Computed properties of FrCsPtH2 (P4/nmm)

This crystal was derived from Fr2PtH2 (I4/mmm; itself a constructed crystal) by making a 4 + 4 superlattice of Fr and Cs (001) planes (on the ordered crystal's own axes).

VASP relaxed the cell in HSE06, with PBE PAW potentials (H, Cs_sv, Pt, Fr_sv), a 520 eV cutoff, Gaussian smearing of 0.02 eV, 25% exact exchange screened at 0.2 1/Å, and energies, forces and stresses corrected to twice the k-points along each axis by r2SCAN's change. That geometry also served for r2SCAN+SOC (VASP). A copy was also relaxed with r2SCAN (VASP) and the machine-learned potential PET-MAD-S 1.6+D3(BJ).

Computing times, on virtual CPUs of a shared Intel Xeon server
Method | k-points | One run
HSE06 (VASP) | 3×3×1 | 7.3 min on 8 CPUs
r2SCAN (VASP) | 5×5×1 | 5.7 min on 2 CPUs
r2SCAN+SOC (VASP) | 5×5×1 | 43 min on 8 CPUs
DD-r2SCANH (VASP) | 3×3×1 | 3.4 min on 12 CPUs
PET-MAD-S 1.6+D3(BJ) | n/a | under 1 s on 1 CPU
One run is the wall time to compute the 20-atom cell from scratch, at fixed geometry with those k-points, plus any analysis of its bands, orbitals and charges, which differs between methods. One run of DD-r2SCANH (VASP) leaves out the run for its permittivity. Semilocal runs correct the energies, forces and stresses of HSE06 (VASP) for a coarse k-mesh, and a single run's time leaves them out.

The HSE06 k-mesh is coarse, which can put its gap about 0.1 eV off.

Tetragonal, P4/nmm (No. 129, origin choice 1), with a = 4.528 Å, c = 27.040 Å
H 2c (0, 1/2, 0.3110), 2c (1/2, 0, 0.1846), 2c (1/2, 0, 0.0611), 2c (0, 1/2, 0.4345)
Pt 2c (0, 1/2, 0.3728), 2c (1/2, 0, 0.1229)
Cs 2c (0, 1/2, 0.1899), 2c (0, 1/2, 0.0562)
Fr 2c (1/2, 0, 0.3040), 2c (1/2, 0, 0.4421)

Method | Band gap (eV) | Formation energy (eV/atom) | Volume per atom (Å³) | Harmonic-mean electron mass (m_e)
HSE06 | 2.03 | −0.330 | 27.72 | n/a
r2SCAN | 1.55 | −0.366 | 27.09 | 0.415
r2SCAN+SOC | 1.17 | n/a | n/a | n/a
PET-MAD-S 1.6+D3(BJ) | n/a | −0.357 | 26.47 | n/a

In HSE06 the gap is nearly direct in this ordered cell. The hybrid DD-r2SCANH in the program VASP disagrees on the band gap, giving 2.70 eV.

At 0 K, PET-MAD-S 1.6+D3(BJ) finds a vibration that is very soft or unstable.